Relaxed structures: F-43m ScNiSb(100) on Pm-3m SrTiO3(100)

4 cells of ScNiSb(100) on 5 of SrTiO3(100), with [01-1] along [012]; the film is strained by +1.7% and +1.7% in the plane and −0.8% along its normal. The learned potential PET-MAD placed the film on the substrate, for up to three pairs of terminations. DFT then relaxed up to 6 Å on each side of the interface, with the rest of the substrate held and the rest of the film rigid, and the same atoms of each slab alone.

The interface (32 Ni, 75 O, 32 Sb, 32 Sc, 25 Sr and 25 Ti atoms), relaxed in r2SCAN+rVV10:
221
Lattice="3.902 7.804 0 -7.804 3.902 0 0 0 56" pbc="T T F"
O -1.954 1.948 6.762
O -5.856 5.85 6.762
O -1.954 5.85 6.762
O 1.948 5.85 6.762
O -1.954 9.752 6.762
Sr -7.8 3.904 6.971
Sr -3.898 3.904 6.971
Sr 0.004 3.904 6.971
Sr -3.898 7.806 6.971
Sr 0.004 7.806 6.971
O -0.001 1.949 8.708
Ti -1.95 1.952 8.663
O -5.854 3.9 8.707
O -1.952 3.9 8.707
O 1.95 3.9 8.707
Ti -5.852 5.854 8.663
O -3.903 5.851 8.708
Ti -1.95 5.854 8.663
O -0.001 5.851 8.708
Ti 1.952 5.854 8.663
O -1.952 7.802 8.707
O 1.95 7.802 8.707
O -3.903 9.753 8.708
Ti -1.95 9.756 8.663
O -0.001 9.753 8.708
O -1.952 1.949 10.674
Sr -7.802 3.903 10.716
Sr -3.9 3.903 10.716
Sr 0.002 3.903 10.716
O -5.854 5.851 10.674
O -1.952 5.851 10.674
O 1.95 5.851 10.674
Sr -3.9 7.805 10.716
Sr 0.002 7.805 10.716
O -1.952 9.753 10.674
O -3.902 1.951 12.609
Ti -1.951 1.951 12.609
O 0 1.951 12.609
O -5.853 3.902 12.609
O -1.951 3.902 12.609
O 1.951 3.902 12.609
Ti -5.853 5.853 12.609
O -3.902 5.853 12.609
Ti -1.951 5.853 12.609
O 0 5.853 12.609
Ti 1.951 5.853 12.609
O -1.951 7.804 12.609
O 1.951 7.804 12.609
O -3.902 9.755 12.609
Ti -1.951 9.755 12.609
Sr 0 0 14.56
O -1.951 1.951 14.56
Sr -3.902 3.902 14.56
Sr 0 3.902 14.56
O -5.853 5.853 14.56
O -1.951 5.853 14.56
O 1.951 5.853 14.56
Sr -3.902 7.804 14.56
Sr 0 7.804 14.56
O -1.951 9.755 14.56
O -3.902 1.951 16.511
Ti -1.951 1.951 16.511
O 0 1.951 16.511
O -5.853 3.902 16.511
O -1.951 3.902 16.511
O 1.951 3.902 16.511
Ti -5.853 5.853 16.511
O -3.902 5.853 16.511
Ti -1.951 5.853 16.511
O 0 5.853 16.511
Ti 1.951 5.853 16.511
O -1.951 7.804 16.511
O 1.951 7.804 16.511
O -3.902 9.755 16.511
Ti -1.951 9.755 16.511
Sr 0 0 18.462
O -1.951 1.951 18.462
Sr -3.902 3.902 18.462
Sr 0 3.902 18.462
O -5.853 5.853 18.462
O -1.951 5.853 18.462
O 1.951 5.853 18.462
Sr -3.902 7.804 18.462
Sr 0 7.804 18.462
O -1.951 9.755 18.462
O -5.831 3.892 20.31
O -1.973 3.911 20.31
Ti -1.956 1.96 20.365
O 0 1.951 20.38
Ti -5.846 5.844 20.366
Ti -1.941 5.832 20.402
O 0.016 5.853 20.393
Ti 1.952 5.853 20.391
O -3.917 9.754 20.393
Ti -1.959 9.776 20.402
O -3.874 5.869 20.47
O -5.852 7.791 20.452
O -1.951 7.803 20.538
O 1.951 7.816 20.452
O -0.028 9.738 20.469
Sr -0.045 0.03 22.292
O -1.922 2.177 22.299
Sr -3.901 3.901 22.287
Sr 0.046 3.87 22.292
O -5.881 5.624 22.301
O 1.951 5.854 22.421
Sr -0.043 7.734 22.391
Sr -3.857 7.873 22.391
O -1.753 5.614 22.46
O -2.147 9.992 22.459
O 0 1.953 24.016
O -5.85 7.789 24.042
O -1.95 7.804 24.048
O 1.952 7.819 24.044
Ti -1.968 1.852 24.121
O -3.91 1.984 24.073
O -3.892 5.82 24.075
Ti -5.835 5.952 24.124
Ti 1.953 5.851 24.333
Ti -2.071 5.741 24.356
Ti -1.831 9.863 24.354
O -1.958 3.783 24.806
O -5.846 4.022 24.808
O 0.088 5.986 24.828
O -3.983 9.62 24.826
Ni 0.005 1.945 25.885
Ni -1.945 7.801 25.875
Sc 0.099 6.605 26.845
Sc -3.989 8.996 26.84
Sc -2.017 3.221 26.87
Sc -5.775 4.578 26.873
Sb 1.074 3.767 27.201
Sb 2.837 7.93 27.202
Sb -2.916 5.962 27.268
Sb -0.975 9.639 27.267
Ni -0.929 4.868 28.6
Ni -2.963 10.732 28.6
Ni -4.856 6.82 28.656
Ni 0.963 8.78 28.657
Sb -1.951 2.925 30.077
Sb -5.843 4.87 30.078
Sb 0.019 6.822 30.086
Sb -3.911 8.777 30.085
Sc 0.991 3.891 30.157
Sc -2.896 5.845 30.176
Sc 2.922 7.806 30.158
Sc -0.996 9.754 30.176
Ni 0.006 1.946 31.626
Ni -3.896 3.897 31.626
Ni 1.957 5.848 31.626
Ni -1.945 7.799 31.626
Sc -1.945 2.921 33.13
Sb 0.981 3.897 33.13
Sc -5.847 4.872 33.13
Sb -2.921 5.848 33.13
Sc 0.006 6.824 33.13
Sb 2.932 7.799 33.13
Sc -3.896 8.774 33.13
Sb -0.97 9.75 33.13
Ni -0.97 4.872 34.634
Ni -4.872 6.823 34.634
Ni 0.981 8.774 34.634
Ni -2.921 10.725 34.634
Sb -1.945 2.921 36.138
Sc 0.981 3.897 36.138
Sb -5.847 4.872 36.138
Sc -2.921 5.848 36.138
Sb 0.006 6.824 36.138
Sc 2.932 7.799 36.138
Sb -3.896 8.774 36.138
Sc -0.97 9.75 36.138
Ni 0.006 1.946 37.642
Ni -3.896 3.897 37.642
Ni 1.957 5.848 37.642
Ni -1.945 7.799 37.642
Sc -1.945 2.921 39.147
Sb 0.981 3.897 39.147
Sc -5.847 4.872 39.147
Sb -2.921 5.848 39.147
Sc 0.006 6.824 39.147
Sb 2.932 7.799 39.147
Sc -3.896 8.774 39.147
Sb -0.97 9.75 39.147
Ni -0.97 4.872 40.651
Ni -4.872 6.823 40.651
Ni 0.981 8.774 40.651
Ni -2.921 10.725 40.651
Sb -1.945 2.921 42.155
Sc 0.981 3.897 42.155
Sb -5.847 4.872 42.155
Sc -2.921 5.848 42.155
Sb 0.006 6.824 42.155
Sc 2.932 7.799 42.155
Sb -3.896 8.774 42.155
Sc -0.97 9.75 42.155
Ni 0.006 1.946 43.659
Ni -3.896 3.897 43.659
Ni 1.957 5.848 43.659
Ni -1.945 7.799 43.659
Sb 0.984 3.894 45.13
Sb -2.916 5.852 45.128
Sb 2.937 7.803 45.128
Sb -0.966 9.747 45.13
Sc -1.942 2.926 45.163
Sc -5.842 4.873 45.163
Sc 0.011 6.824 45.163
Sc -3.893 8.779 45.163
Ni -0.964 4.877 46.617
Ni -4.867 6.827 46.616
Ni 0.986 8.778 46.616
Ni -2.915 10.73 46.617
Sc 0.981 3.885 48.086
Sc -2.904 5.868 48.082
Sc 2.949 7.819 48.082
Sc -0.97 9.739 48.086
Sb -1.881 2.898 48.221
Sb -5.897 4.908 48.221
Sb -0.044 6.859 48.221
Sb -3.832 8.751 48.221
Ni -3.893 3.901 49.266
Ni 1.96 5.852 49.266

The strained slab of F-43m ScNiSb(100) alone (32 Ni, 32 Sb and 32 Sc atoms), relaxed in r2SCAN+rVV10:
96
Lattice="3.902 7.804 0 -7.804 3.902 0 0 0 38.4" pbc="T T F"
Ni 0.023 1.938 7.612
Ni -1.928 7.791 7.605
Sb 1.028 3.953 8.613
Sb -2.936 5.781 8.615
Sb 2.915 7.729 8.612
Sb -0.925 9.803 8.615
Sc -1.954 2.928 8.743
Sc -5.809 4.855 8.742
Sc 0.041 6.807 8.743
Sc -3.903 8.779 8.743
Ni -0.955 4.865 10.218
Ni -4.856 6.816 10.218
Ni 0.998 8.769 10.217
Ni -2.905 10.719 10.218
Sb -1.933 2.918 11.7
Sc 0.993 3.882 11.666
Sb -5.826 4.864 11.7
Sc -2.9 5.852 11.667
Sb 0.026 6.815 11.7
Sc 2.954 7.803 11.666
Sb -3.884 8.771 11.7
Sc -0.958 9.735 11.667
Ni 0.023 1.941 13.184
Ni -3.879 3.892 13.184
Ni 1.974 5.843 13.184
Ni -1.928 7.794 13.184
Sc -1.928 2.916 14.688
Sb 0.999 3.892 14.688
Sc -5.83 4.867 14.688
Sb -2.903 5.843 14.688
Sc 0.023 6.818 14.688
Sb 2.95 7.794 14.688
Sc -3.879 8.769 14.688
Sb -0.952 9.745 14.688
Ni -0.952 4.867 16.192
Ni -4.854 6.818 16.192
Ni 0.999 8.769 16.192
Ni -2.903 10.72 16.192
Sb -1.928 2.916 17.696
Sc 0.999 3.892 17.696
Sb -5.83 4.867 17.696
Sc -2.903 5.843 17.696
Sb 0.023 6.818 17.696
Sc 2.95 7.794 17.696
Sb -3.879 8.769 17.696
Sc -0.952 9.745 17.696
Ni 0.023 1.941 19.2
Ni -3.879 3.892 19.2
Ni 1.974 5.843 19.2
Ni -1.928 7.794 19.2
Sc -1.928 2.916 20.705
Sb 0.999 3.892 20.705
Sc -5.83 4.867 20.705
Sb -2.903 5.843 20.705
Sc 0.023 6.818 20.705
Sb 2.95 7.794 20.705
Sc -3.879 8.769 20.705
Sb -0.952 9.745 20.705
Ni -0.952 4.867 22.209
Ni -4.854 6.818 22.209
Ni 0.999 8.769 22.209
Ni -2.903 10.72 22.209
Sb -1.928 2.916 23.713
Sc 0.999 3.892 23.713
Sb -5.83 4.867 23.713
Sc -2.903 5.843 23.713
Sb 0.023 6.818 23.713
Sc 2.95 7.794 23.713
Sb -3.879 8.769 23.713
Sc -0.952 9.745 23.713
Ni 0.023 1.941 25.217
Ni -3.879 3.892 25.217
Ni 1.974 5.843 25.217
Ni -1.928 7.794 25.217
Sc -1.924 2.921 26.72
Sb 1.002 3.889 26.687
Sc -5.825 4.868 26.721
Sb -2.899 5.847 26.686
Sc 0.028 6.819 26.721
Sb 2.954 7.798 26.686
Sc -3.875 8.774 26.72
Sb -0.949 9.742 26.687
Ni -0.947 4.871 28.175
Ni -4.849 6.822 28.174
Ni 1.004 8.773 28.174
Ni -2.897 10.724 28.175
Sc 0.998 3.88 29.644
Sc -2.886 5.863 29.64
Sc 2.967 7.814 29.64
Sc -0.953 9.733 29.644
Sb -1.864 2.893 29.779
Sb -5.88 4.903 29.779
Sb -0.027 6.854 29.779
Sb -3.815 8.746 29.779
Ni -3.875 3.895 30.824
Ni 1.978 5.846 30.824

The interface (32 Ni, 75 O, 32 Sb, 32 Sc, 25 Sr and 25 Ti atoms), relaxed in r2SCAN+rVV10:
221
Lattice="3.902 7.804 0 -7.804 3.902 0 0 0 56" pbc="T T F"
O -3.856 1.98 6.528
O 0.046 1.979 6.528
O -5.815 3.937 6.522
O -1.913 3.937 6.522
O -3.856 5.881 6.528
O 0.046 5.881 6.528
O -5.815 7.839 6.522
O -1.913 7.839 6.522
O 1.989 7.839 6.522
O -3.856 9.783 6.528
Ti -2.012 1.904 6.616
Ti -5.914 5.806 6.616
Ti -2.012 5.806 6.616
Ti 1.89 5.806 6.616
Ti -2.012 9.708 6.616
Sr -3.937 3.886 8.356
Sr -0.035 3.886 8.356
Sr -3.937 7.787 8.356
Sr -0.035 7.787 8.356
Sr 3.867 7.787 8.356
O -1.932 1.957 8.456
O -5.834 5.859 8.456
O -1.932 5.859 8.456
O 1.97 5.859 8.456
O -1.932 9.761 8.456
Ti -1.994 1.948 10.424
O -3.88 1.952 10.406
O 0.022 1.952 10.406
O -5.825 3.902 10.407
O -1.923 3.902 10.407
Ti -5.896 5.85 10.424
Ti -1.994 5.85 10.424
Ti 1.908 5.85 10.424
O -3.88 5.854 10.406
O 0.022 5.854 10.406
O -5.825 7.804 10.407
O -1.923 7.804 10.407
O 1.979 7.804 10.407
O -3.88 9.756 10.406
Ti -1.994 9.752 10.424
Sr 0 0 12.346
O -1.951 1.951 12.346
Sr -3.902 3.902 12.346
Sr 0 3.902 12.346
O -5.853 5.853 12.346
O -1.951 5.853 12.346
O 1.951 5.853 12.346
Sr -3.902 7.804 12.346
Sr 0 7.804 12.346
O -1.951 9.755 12.346
O -3.902 1.951 14.297
Ti -1.951 1.951 14.297
O 0 1.951 14.297
O -5.853 3.902 14.297
O -1.951 3.902 14.297
O 1.951 3.902 14.297
Ti -5.853 5.853 14.297
O -3.902 5.853 14.297
Ti -1.951 5.853 14.297
O 0 5.853 14.297
Ti 1.951 5.853 14.297
O -1.951 7.804 14.297
O 1.951 7.804 14.297
O -3.902 9.755 14.297
Ti -1.951 9.755 14.297
Sr 0 0 16.248
O -1.951 1.951 16.248
Sr -3.902 3.902 16.248
Sr 0 3.902 16.248
O -5.853 5.853 16.248
O -1.951 5.853 16.248
O 1.951 5.853 16.248
Sr -3.902 7.804 16.248
Sr 0 7.804 16.248
O -1.951 9.755 16.248
O -3.902 1.951 18.199
Ti -1.951 1.951 18.199
O 0 1.951 18.199
O -5.853 3.902 18.199
O -1.951 3.902 18.199
O 1.951 3.902 18.199
Ti -5.853 5.853 18.199
O -3.902 5.853 18.199
Ti -1.951 5.853 18.199
O 0 5.853 18.199
Ti 1.951 5.853 18.199
O -1.951 7.804 18.199
O 1.951 7.804 18.199
O -3.902 9.755 18.199
Ti -1.951 9.755 18.199
Sr -3.926 3.91 20.113
Sr 0.025 3.895 20.113
O -5.852 5.854 20.115
O 1.905 5.87 20.116
Sr -3.916 7.816 20.101
Sr 0 7.804 20.117
O -1.904 9.739 20.116
Sr -3.887 11.694 20.101
O -1.963 1.979 20.187
O -1.939 5.827 20.186
O -5.835 3.916 22.015
O 1.934 3.889 22.018
O -3.902 9.756 21.985
O -0.02 1.939 22.117
Ti -1.955 1.951 22.127
Ti 1.928 5.847 22.127
Ti -5.853 5.853 22.144
O -3.881 5.867 22.119
Ti -1.946 5.856 22.127
O -1.932 7.805 22.116
O 1.933 7.805 22.117
Ti -1.927 9.763 22.127
O -3.884 1.959 22.155
O -1.95 3.904 22.229
O -0.016 5.847 22.152
Sr -3.923 7.896 23.772
Sr -3.881 11.614 23.773
Sr 0.039 3.849 23.939
Sr -3.94 3.959 23.94
O 2.03 5.745 23.976
O -5.854 5.85 24.004
Sr 0.002 7.806 23.97
O -2.031 9.866 23.975
O -1.945 1.878 24.185
O -1.951 5.933 24.185
Ni -1.378 1.319 25.899
Ni -2.502 6.511 25.898
Sb 1.968 6.898 27.236
Sb -1.943 8.738 27.234
Sb 0.015 2.947 27.329
Sb -3.895 4.887 27.329
Sc -3.029 2.006 27.438
Sc -6.82 3.932 27.425
Sc -0.849 5.829 27.438
Sc -4.863 7.806 27.426
Ni -3.889 9.771 28.836
Ni -1.939 3.918 28.921
Ni -5.841 5.869 28.875
Ni 0.012 7.82 28.912
Sc 1.967 6.856 30.329
Sc -1.941 8.784 30.329
Sb -2.922 1.97 30.389
Sc 0.005 2.941 30.355
Sb -6.812 3.913 30.369
Sc -3.882 4.896 30.354
Sb -0.955 5.866 30.389
Sb -4.868 7.825 30.37
Ni -0.963 0.992 31.861
Ni -4.865 2.943 31.861
Ni 0.988 4.894 31.861
Ni -2.914 6.845 31.861
Sc -2.914 1.967 33.365
Sb 0.013 2.943 33.365
Sc -6.816 3.918 33.365
Sb -3.889 4.894 33.365
Sc -0.963 5.869 33.365
Sb 1.964 6.845 33.365
Sc -4.865 7.82 33.365
Sb -1.938 8.796 33.365
Ni -1.938 3.918 34.869
Ni -5.84 5.869 34.869
Ni 0.013 7.82 34.869
Ni -3.889 9.771 34.869
Sb -2.914 1.967 36.373
Sc 0.013 2.943 36.373
Sb -6.816 3.918 36.373
Sc -3.889 4.894 36.373
Sb -0.963 5.869 36.373
Sc 1.964 6.845 36.373
Sb -4.865 7.82 36.373
Sc -1.938 8.796 36.373
Ni -0.963 0.992 37.877
Ni -4.865 2.943 37.877
Ni 0.988 4.894 37.877
Ni -2.914 6.845 37.877
Sc -2.914 1.967 39.382
Sb 0.013 2.943 39.382
Sc -6.816 3.918 39.382
Sb -3.889 4.894 39.382
Sc -0.963 5.869 39.382
Sb 1.964 6.845 39.382
Sc -4.865 7.82 39.382
Sb -1.938 8.796 39.382
Ni -1.938 3.918 40.886
Ni -5.84 5.869 40.886
Ni 0.013 7.82 40.886
Ni -3.889 9.771 40.886
Sb -2.914 1.967 42.39
Sc 0.013 2.943 42.39
Sb -6.816 3.918 42.39
Sc -3.889 4.894 42.39
Sb -0.963 5.869 42.39
Sc 1.964 6.845 42.39
Sb -4.865 7.82 42.39
Sc -1.938 8.796 42.39
Ni -0.963 0.992 43.894
Ni -4.865 2.943 43.894
Ni 0.988 4.894 43.894
Ni -2.914 6.845 43.894
Sc -2.91 1.972 45.397
Sb 0.016 2.94 45.364
Sc -6.811 3.919 45.398
Sb -3.885 4.898 45.363
Sc -0.958 5.87 45.398
Sb 1.968 6.849 45.363
Sc -4.861 7.825 45.397
Sb -1.935 8.793 45.364
Ni -1.932 3.922 46.852
Ni -5.835 5.873 46.851
Ni 0.018 7.824 46.851
Ni -3.884 9.775 46.852
Sc 0.012 2.931 48.321
Sc -3.872 4.913 48.316
Sc 1.981 6.864 48.316
Sc -1.939 8.784 48.321
Sb -2.85 1.944 48.456
Sb -6.866 3.953 48.456
Sb -1.013 5.904 48.456
Sb -4.801 7.797 48.456
Ni -4.861 2.946 49.501
Ni 0.992 4.897 49.501
